Relaxed structures: Ag2In

In Ag2In, every In atom was replaced by Al, Sn or Sb. Each began in the structure of Ag2In, and the atoms and the lattice relaxed within its symmetry.

Ag2In (C2/c), relaxed in PBEsol (our DFT code):
{"group": "C2/c", "cell": {"a": 8.816, "b": 5.153, "c": 5.706, "beta": 122.24}, "sites": [["Ag", "8f", 0.1668, 0.0867, 0.7559], ["In", "4e", 0, 0.4003, 0.25]]}

Ag2In (C2/c), relaxed in SOGGA11 (VASP):
{"group": "C2/c", "cell": {"a": 9.123, "b": 5.332, "c": 5.916, "beta": 122.21}, "sites": [["Ag", "8f", 0.1669, 0.0867, 0.7559], ["In", "4e", 0, 0.3996, 0.25]]}

Ag2Al (C2/c), relaxed in PBEsol (our DFT code):
{"group": "C2/c", "cell": {"a": 8.39, "b": 4.983, "c": 5.466, "beta": 122.36}, "sites": [["Ag", "8f", 0.1699, 0.0925, 0.7489], ["Al", "4e", 0, 0.4053, 0.25]]}

Ag2Al (C2/c), relaxed in SOGGA11 (VASP):
{"group": "C2/c", "cell": {"a": 8.624, "b": 5.128, "c": 5.58, "beta": 122.13}, "sites": [["Ag", "8f", 0.1705, 0.0931, 0.7473], ["Al", "4e", 0, 0.4079, 0.25]]}

Ag2Sn (C2/c), relaxed in PBEsol (our DFT code):
{"group": "C2/c", "cell": {"a": 8.879, "b": 5.078, "c": 6.089, "beta": 123.52}, "sites": [["Ag", "8f", 0.165, 0.0929, 0.7524], ["Sn", "4e", 0, 0.4034, 0.25]]}

Ag2Sn (C2/c), relaxed in SOGGA11 (VASP):
{"group": "C2/c", "cell": {"a": 9.013, "b": 5.151, "c": 6.378, "beta": 120.71}, "sites": [["Ag", "8f", 0.1653, 0.0902, 0.75], ["Sn", "4e", 0, 0.4089, 0.25]]}

Ag2Sn (C2/c), relaxed in r2SCAN (our DFT code):
{"group": "C2/c", "cell": {"a": 8.86, "b": 5.07, "c": 6.183, "beta": 120.94}, "sites": [["Ag", "8f", 0.1653, 0.0887, 0.7514], ["Sn", "4e", 0, 0.4091, 0.25]]}

Ag2Sb (C2/c), relaxed in SOGGA11 (VASP):
{"group": "C2/c", "cell": {"a": 9.667, "b": 5.087, "c": 7.095, "beta": 131.88}, "sites": [["Ag", "8f", 0.1695, 0.123, 0.25], ["Sb", "4e", 0, 0.3783, 0.75]]}

Ag2Sb (C2/c), relaxed in r2SCAN (our DFT code):
{"group": "C2/c", "cell": {"a": 9.688, "b": 4.966, "c": 7.016, "beta": 132.82}, "sites": [["Ag", "8f", 0.1684, 0.1235, 0.25], ["Sb", "4e", 0, 0.3779, 0.75]]}

Ag2Al (C2/c), held on the lattice of Ag2In, relaxed in PBEsol (our DFT code):
{"group": "C2/c", "cell": {"a": 8.816, "b": 5.152, "c": 5.706, "beta": 122.25}, "sites": [["Ag", "8f", 0.1695, 0.0902, 0.75], ["Al", "4e", 0, 0.404, 0.25]]}

Ag2Al (C2/c), held on the lattice of Ag2In, relaxed in SOGGA11 (VASP):
{"group": "C2/c", "cell": {"a": 9.124, "b": 5.326, "c": 5.927, "beta": 122.24}, "sites": [["Ag", "8f", 0.1705, 0.0913, 0.7494], ["Al", "4e", 0, 0.4049, 0.25]]}

Ag2Al (C2/c), held on the lattice of Ag2In, relaxed in r2SCAN (our DFT code):
{"group": "C2/c", "cell": {"a": 8.912, "b": 5.232, "c": 5.732, "beta": 121.94}, "sites": [["Ag", "8f", 0.1693, 0.0936, 0.7455], ["Al", "4e", 0, 0.4106, 0.25]]}
